Relaxed structures from a DFT study of interstitial H in Si (Fd-3m)

They can include metastable forms, forms that only their symmetry keeps from distorting, and reference structures, such as a clean host or a free molecule. Many lattices were held, and may come from another functional. Learned potentials proposed many of the starting structures, and made any amorphous part.

A supercell with the defect (1 H and 64 Si atoms, charge -1), relaxed in r2SCAN:
65
Lattice="10.8884 0 0 0 0 10.8885 0 -10.8885 0" pbc="T T T"
Si 6.126 -4.772 0.649
Si 3.394 -2.04 0.65
Si 0.67 -10.21 0.685
Si 6.136 -10.248 0.72
Si 3.4 -7.483 0.676
Si 8.844 -7.496 0.685
Si 0.684 -4.766 0.675
Si 8.807 -2.031 0.719
Si 4.77 -8.842 2.028
Si 2.037 -6.129 2.04
Si 7.49 -6.117 2.037
Si 4.734 -3.432 1.965
Si 10.213 -3.396 2.028
Si 2.049 -0.676 2.037
Si 10.187 -8.868 2.056
Si 7.381 -0.786 2.148
Si 3.394 -10.178 3.401
Si 8.808 -10.246 3.394
Si 0.669 -7.498 3.4
Si 6.127 -7.487 3.4
Si 3.407 -4.759 3.381
Si 8.878 -4.772 3.401
Si 0.678 -2.039 3.4
Si 5.925 -2.242 3.603
H 4.97 -3.197 4.558
Si 4.779 -6.105 4.747
Si 2.061 -3.387 4.747
Si 2.038 -8.832 4.761
Si 7.497 -8.842 4.758
Si 10.223 -6.129 4.761
Si 7.562 -3.434 4.794
Si 10.212 -0.668 4.758
Si 4.733 -0.606 4.793
Si 0.682 -10.203 6.128
Si 6.124 -10.178 6.133
Si 3.415 -7.473 6.111
Si 8.852 -7.484 6.129
Si 0.693 -4.751 6.111
Si 6.147 -4.761 6.121
Si 3.405 -2.02 6.121
Si 8.877 -2.041 6.134
Si 4.765 -8.832 7.489
Si 10.207 -8.848 7.489
Si 2.052 -6.114 7.474
Si 7.487 -6.131 7.492
Si 4.779 -3.387 7.465
Si 10.223 -3.401 7.489
Si 2.035 -0.679 7.492
Si 7.489 -0.677 7.478
Si 3.399 -10.202 8.845
Si 0.685 -7.481 8.842
Si 3.415 -4.751 8.833
Si 8.853 -4.767 8.845
Si 6.126 -2.04 8.848
Si 8.843 -10.212 8.858
Si 6.128 -7.5 8.86
Si 0.667 -2.038 8.86
Si 7.473 -8.869 10.231
Si 2.039 -8.846 10.209
Si 4.766 -6.129 10.192
Si 10.209 -6.127 10.208
Si 2.038 -3.4 10.192
Si 7.499 -3.397 10.202
Si 4.77 -0.667 10.203
Si 10.187 -0.693 10.23

A supercell with the defect (1 H and 216 Si atoms, charge -1), relaxed in PBEsol:
217
Lattice="16.3327 0 0 0 0 16.3327 0 -16.3327 0" pbc="T T T"
Si 0.684 -15.654 0.681
Si 6.141 -15.69 0.718
Si 11.558 -15.656 0.688
Si 3.405 -12.928 0.678
Si 8.843 -12.941 0.687
Si 14.288 -12.933 0.683
Si 0.679 -10.208 0.682
Si 6.125 -10.209 0.681
Si 11.566 -10.211 0.683
Si 3.397 -7.485 0.682
Si 8.845 -7.482 0.681
Si 14.289 -7.486 0.682
Si 0.681 -4.769 0.682
Si 6.13 -4.771 0.653
Si 11.57 -4.761 0.677
Si 3.395 -2.037 0.653
Si 8.809 -2.025 0.718
Si 14.29 -2.042 0.681
Si 4.77 -14.29 2.03
Si 15.653 -14.292 2.04
Si 2.042 -11.57 2.041
Si 7.485 -11.571 2.043
Si 12.924 -11.574 2.045
Si 4.765 -8.845 2.038
Si 10.207 -8.845 2.04
Si 15.648 -8.849 2.044
Si 2.045 -6.122 2.049
Si 7.486 -6.118 2.042
Si 12.929 -6.123 2.042
Si 4.739 -3.427 1.974
Si 10.209 -3.396 2.03
Si 15.654 -3.402 2.038
Si 2.048 -0.68 2.042
Si 12.928 -0.681 2.043
Si 10.189 -14.31 2.058
Si 7.383 -0.784 2.146
Si 8.809 -15.69 3.389
Si 14.291 -15.652 3.403
Si 3.393 -15.623 3.398
Si 0.673 -12.925 3.404
Si 6.124 -12.934 3.404
Si 11.56 -12.939 3.403
Si 3.403 -10.207 3.402
Si 8.847 -10.208 3.403
Si 14.287 -10.212 3.403
Si 0.679 -7.488 3.397
Si 6.126 -7.488 3.402
Si 11.574 -7.493 3.405
Si 8.876 -4.773 3.398
Si 14.293 -4.763 3.403
Si 3.418 -4.748 3.395
Si 0.678 -2.041 3.402
Si 11.565 -2.043 3.404
Si 5.941 -2.225 3.586
H 4.926 -3.24 4.601
Si 2.03 -14.283 4.765
Si 7.496 -14.292 4.759
Si 12.932 -14.288 4.763
Si 4.764 -11.569 4.763
Si 10.211 -11.567 4.763
Si 15.65 -11.564 4.764
Si 2.044 -8.842 4.761
Si 7.489 -8.846 4.763
Si 12.935 -8.849 4.764
Si 4.774 -6.112 4.751
Si 10.215 -6.136 4.765
Si 15.658 -6.123 4.761
Si 2.054 -3.392 4.751
Si 7.553 -3.429 4.788
Si 12.93 -3.402 4.764
Si 10.208 -0.671 4.759
Si 15.654 -0.677 4.763
Si 4.738 -0.613 4.787
Si 0.681 -15.655 6.131
Si 11.571 -15.65 6.122
Si 6.127 -15.625 6.134
Si 3.401 -12.931 6.126
Si 8.849 -12.928 6.122
Si 14.292 -12.929 6.126
Si 0.683 -10.205 6.123
Si 6.125 -10.207 6.125
Si 11.57 -10.207 6.126
Si 3.413 -7.478 6.112
Si 8.844 -7.486 6.131
Si 14.294 -7.484 6.123
Si 0.689 -4.753 6.112
Si 11.568 -4.765 6.126
Si 6.13 -4.748 6.107
Si 3.418 -2.036 6.107
Si 8.874 -2.039 6.134
Si 14.293 -2.042 6.125
Si 4.762 -14.284 7.497
Si 10.21 -14.29 7.484
Si 15.652 -14.292 7.485
Si 2.042 -11.567 7.485
Si 7.486 -11.57 7.486
Si 12.931 -11.569 7.486
Si 4.765 -8.841 7.483
Si 10.208 -8.848 7.486
Si 15.655 -8.844 7.484
Si 2.05 -6.116 7.475
Si 7.477 -6.121 7.482
Si 12.932 -6.125 7.485
Si 4.774 -3.392 7.471
Si 10.215 -3.405 7.497
Si 15.659 -3.402 7.483
Si 2.045 -0.689 7.482
Si 7.486 -0.681 7.48
Si 12.929 -0.681 7.485
Si 3.396 -15.654 8.847
Si 8.846 -15.653 8.843
Si 14.289 -15.653 8.849
Si 0.68 -12.931 8.847
Si 11.568 -12.931 8.849
Si 3.404 -10.204 8.844
Si 8.846 -10.21 8.849
Si 14.292 -10.207 8.846
Si 0.687 -7.479 8.839
Si 6.13 -7.489 8.849
Si 11.568 -7.486 8.847
Si 3.413 -4.753 8.837
Si 8.845 -4.771 8.847
Si 14.295 -4.763 8.844
Si 0.678 -2.036 8.849
Si 6.125 -2.042 8.848
Si 6.122 -12.926 8.854
Si 11.573 -2.044 8.854
Si 2.042 -14.291 10.209
Si 7.487 -14.292 10.207
Si 12.928 -14.292 10.211
Si 4.763 -11.563 10.209
Si 10.207 -11.571 10.211
Si 15.652 -11.569 10.208
Si 7.484 -8.851 10.212
Si 2.042 -8.843 10.204
Si 12.93 -8.847 10.208
Si 4.765 -6.122 10.201
Si 10.208 -6.125 10.209
Si 15.656 -6.124 10.204
Si 2.044 -3.401 10.201
Si 7.489 -3.402 10.206
Si 12.936 -3.403 10.209
Si 4.765 -0.677 10.206
Si 10.207 -0.679 10.207
Si 15.648 -0.682 10.212
Si 0.678 -15.653 11.571
Si 6.125 -15.652 11.57
Si 11.565 -15.653 11.574
Si 3.401 -12.927 11.568
Si 8.846 -12.934 11.574
Si 14.29 -12.93 11.571
Si 0.681 -10.206 11.567
Si 6.125 -10.213 11.574
Si 11.569 -10.209 11.571
Si 3.404 -7.483 11.565
Si 8.846 -7.488 11.571
Si 14.293 -7.486 11.567
Si 0.683 -4.762 11.565
Si 6.125 -4.764 11.566
Si 11.572 -4.765 11.568
Si 3.403 -2.041 11.566
Si 8.847 -2.041 11.57
Si 14.286 -2.041 11.574
Si 4.765 -14.287 12.927
Si 10.203 -14.296 12.939
Si 15.65 -14.291 12.933
Si 2.042 -11.567 12.929
Si 7.484 -11.576 12.938
Si 12.929 -11.57 12.933
Si 4.764 -8.847 12.925
Si 10.207 -8.849 12.933
Si 15.652 -8.846 12.93
Si 2.042 -6.123 12.928
Si 7.486 -6.124 12.93
Si 12.932 -6.125 12.928
Si 4.765 -3.402 12.928
Si 10.212 -3.401 12.927
Si 15.652 -3.402 12.925
Si 2.042 -0.681 12.93
Si 7.485 -0.681 12.933
Si 12.923 -0.682 12.937
Si 8.842 -15.657 14.305
Si 14.287 -15.653 14.295
Si 3.405 -15.65 14.288
Si 0.679 -12.929 14.292
Si 6.126 -12.941 14.302
Si 11.566 -12.933 14.296
Si 3.402 -10.206 14.289
Si 8.846 -10.212 14.295
Si 14.29 -10.208 14.293
Si 0.68 -7.485 14.292
Si 6.124 -7.492 14.287
Si 11.569 -7.486 14.291
Si 3.403 -4.764 14.292
Si 8.849 -4.761 14.288
Si 14.292 -4.764 14.288
Si 0.674 -2.043 14.287
Si 6.123 -2.043 14.295
Si 11.558 -2.04 14.302
Si 4.765 -11.567 15.648
Si 4.764 -6.135 15.645
Si 2.032 -3.403 15.645
Si 12.932 -3.401 15.648
Si 2.043 -14.29 15.65
Si 7.473 -14.31 15.674
Si 12.924 -14.295 15.659
Si 10.204 -11.575 15.659
Si 15.65 -11.57 15.654
Si 2.042 -8.847 15.652
Si 7.487 -8.847 15.653
Si 12.928 -8.847 15.654
Si 10.209 -6.123 15.65
Si 15.651 -6.123 15.652
Si 7.497 -3.397 15.651
Si 4.769 -0.669 15.651
Si 10.189 -0.693 15.673
Si 15.652 -0.68 15.653

A supercell with the defect (1 H and 216 Si atoms, charge -1), relaxed in RPBE:
217
Lattice="16.3327 0 0 0 0 16.3327 0 -16.3327 0" pbc="T T T"
Si 0.684 -15.654 0.682
Si 6.142 -15.69 0.718
Si 11.558 -15.656 0.687
Si 3.406 -12.929 0.678
Si 8.843 -12.941 0.687
Si 14.288 -12.933 0.683
Si 0.679 -10.208 0.682
Si 6.125 -10.209 0.681
Si 11.566 -10.211 0.683
Si 3.397 -7.485 0.681
Si 8.845 -7.482 0.682
Si 14.29 -7.486 0.682
Si 0.681 -4.769 0.681
Si 6.129 -4.771 0.652
Si 11.57 -4.76 0.677
Si 3.396 -2.037 0.653
Si 8.809 -2.024 0.718
Si 14.29 -2.042 0.681
Si 4.77 -14.291 2.03
Si 15.653 -14.292 2.041
Si 2.043 -11.57 2.041
Si 7.485 -11.571 2.043
Si 12.924 -11.574 2.045
Si 4.765 -8.845 2.038
Si 10.207 -8.846 2.041
Si 15.648 -8.85 2.043
Si 2.043 -6.123 2.048
Si 7.486 -6.118 2.042
Si 12.929 -6.123 2.042
Si 4.739 -3.427 1.973
Si 10.208 -3.396 2.03
Si 15.654 -3.402 2.038
Si 2.049 -0.681 2.042
Si 12.928 -0.681 2.043
Si 10.189 -14.31 2.057
Si 7.382 -0.784 2.146
Si 8.809 -15.69 3.387
Si 14.291 -15.652 3.403
Si 3.394 -15.622 3.398
Si 0.673 -12.925 3.404
Si 6.124 -12.934 3.404
Si 11.56 -12.939 3.403
Si 3.403 -10.207 3.402
Si 8.847 -10.208 3.403
Si 14.287 -10.212 3.403
Si 0.678 -7.488 3.397
Si 6.125 -7.487 3.402
Si 11.574 -7.493 3.404
Si 3.416 -4.75 3.393
Si 8.877 -4.773 3.398
Si 14.292 -4.763 3.402
Si 0.68 -2.041 3.402
Si 11.565 -2.042 3.404
Si 5.936 -2.23 3.592
H 4.939 -3.227 4.589
Si 2.03 -14.282 4.765
Si 7.496 -14.292 4.759
Si 12.932 -14.288 4.763
Si 4.764 -11.569 4.763
Si 10.211 -11.567 4.763
Si 15.65 -11.564 4.764
Si 2.044 -8.842 4.761
Si 7.488 -8.845 4.763
Si 12.935 -8.849 4.764
Si 4.773 -6.112 4.753
Si 10.216 -6.137 4.765
Si 15.657 -6.123 4.761
Si 2.054 -3.393 4.753
Si 7.555 -3.429 4.788
Si 12.93 -3.402 4.763
Si 10.207 -0.67 4.759
Si 15.654 -0.678 4.763
Si 4.737 -0.612 4.788
Si 0.68 -15.654 6.131
Si 11.57 -15.65 6.122
Si 6.127 -15.625 6.134
Si 3.401 -12.93 6.126
Si 8.849 -12.928 6.122
Si 14.292 -12.928 6.126
Si 0.682 -10.205 6.123
Si 6.125 -10.207 6.125
Si 11.57 -10.207 6.126
Si 3.413 -7.478 6.113
Si 8.845 -7.486 6.131
Si 14.294 -7.484 6.123
Si 0.688 -4.754 6.113
Si 6.133 -4.751 6.11
Si 11.569 -4.765 6.126
Si 3.415 -2.033 6.11
Si 8.874 -2.039 6.134
Si 14.292 -2.041 6.125
Si 4.762 -14.284 7.497
Si 10.209 -14.29 7.484
Si 15.651 -14.291 7.485
Si 2.041 -11.567 7.485
Si 7.486 -11.57 7.485
Si 12.93 -11.569 7.486
Si 4.765 -8.842 7.483
Si 10.208 -8.848 7.486
Si 15.655 -8.844 7.484
Si 2.05 -6.117 7.476
Si 7.479 -6.123 7.485
Si 12.932 -6.125 7.485
Si 4.774 -3.393 7.471
Si 10.216 -3.405 7.497
Si 15.658 -3.402 7.483
Si 2.043 -0.688 7.484
Si 7.486 -0.681 7.479
Si 12.929 -0.681 7.485
Si 3.396 -15.653 8.848
Si 8.846 -15.653 8.843
Si 14.289 -15.653 8.849
Si 0.68 -12.93 8.847
Si 11.568 -12.931 8.848
Si 3.403 -10.204 8.844
Si 8.846 -10.21 8.849
Si 14.292 -10.207 8.846
Si 0.687 -7.48 8.839
Si 6.13 -7.49 8.85
Si 11.569 -7.486 8.847
Si 3.413 -4.753 8.837
Si 8.846 -4.771 8.848
Si 14.294 -4.763 8.844
Si 0.677 -2.036 8.85
Si 6.125 -2.042 8.847
Si 6.122 -12.926 8.854
Si 11.574 -2.044 8.854
Si 2.041 -14.291 10.21
Si 7.487 -14.292 10.207
Si 12.928 -14.292 10.211
Si 4.763 -11.564 10.209
Si 10.207 -11.571 10.211
Si 15.652 -11.569 10.208
Si 7.485 -8.852 10.213
Si 2.042 -8.843 10.204
Si 12.93 -8.847 10.208
Si 4.765 -6.122 10.201
Si 10.208 -6.125 10.21
Si 15.656 -6.124 10.204
Si 2.044 -3.401 10.201
Si 7.489 -3.401 10.206
Si 12.935 -3.403 10.21
Si 4.765 -0.677 10.206
Si 10.207 -0.679 10.207
Si 15.647 -0.682 10.213
Si 0.678 -15.652 11.571
Si 6.125 -15.652 11.57
Si 11.565 -15.653 11.574
Si 3.401 -12.927 11.569
Si 8.846 -12.934 11.574
Si 14.289 -12.93 11.571
Si 0.681 -10.206 11.567
Si 6.125 -10.213 11.574
Si 11.569 -10.209 11.571
Si 3.404 -7.483 11.565
Si 8.847 -7.488 11.571
Si 14.293 -7.486 11.567
Si 0.683 -4.762 11.565
Si 6.125 -4.763 11.566
Si 11.571 -4.765 11.569
Si 3.403 -2.041 11.566
Si 8.847 -2.041 11.57
Si 14.286 -2.041 11.574
Si 4.765 -14.287 12.928
Si 10.203 -14.296 12.938
Si 15.65 -14.291 12.933
Si 2.041 -11.567 12.929
Si 7.484 -11.576 12.937
Si 12.928 -11.57 12.933
Si 4.764 -8.848 12.925
Si 10.207 -8.849 12.933
Si 15.652 -8.847 12.93
Si 2.042 -6.123 12.928
Si 7.486 -6.124 12.93
Si 12.932 -6.125 12.929
Si 4.764 -3.402 12.929
Si 10.212 -3.402 12.928
Si 15.651 -3.402 12.925
Si 2.042 -0.681 12.93
Si 7.485 -0.681 12.933
Si 12.923 -0.682 12.937
Si 3.405 -15.65 14.288
Si 8.842 -15.657 14.304
Si 14.287 -15.653 14.295
Si 0.679 -12.93 14.293
Si 6.126 -12.941 14.301
Si 11.566 -12.933 14.295
Si 3.402 -10.207 14.289
Si 8.846 -10.212 14.295
Si 14.29 -10.208 14.293
Si 0.681 -7.485 14.291
Si 6.124 -7.492 14.286
Si 11.569 -7.487 14.292
Si 3.402 -4.764 14.291
Si 8.849 -4.761 14.288
Si 14.292 -4.764 14.288
Si 0.674 -2.042 14.287
Si 6.123 -2.043 14.294
Si 11.558 -2.04 14.301
Si 4.765 -11.567 15.648
Si 4.764 -6.135 15.644
Si 2.032 -3.402 15.644
Si 12.932 -3.401 15.648
Si 2.044 -14.291 15.651
Si 7.473 -14.31 15.673
Si 12.924 -14.295 15.658
Si 10.204 -11.576 15.658
Si 15.65 -11.57 15.655
Si 2.042 -8.847 15.652
Si 7.487 -8.847 15.652
Si 12.928 -8.848 15.655
Si 10.208 -6.123 15.651
Si 15.651 -6.123 15.652
Si 7.497 -3.397 15.651
Si 4.769 -0.669 15.651
Si 10.189 -0.693 15.673
Si 15.652 -0.68 15.653
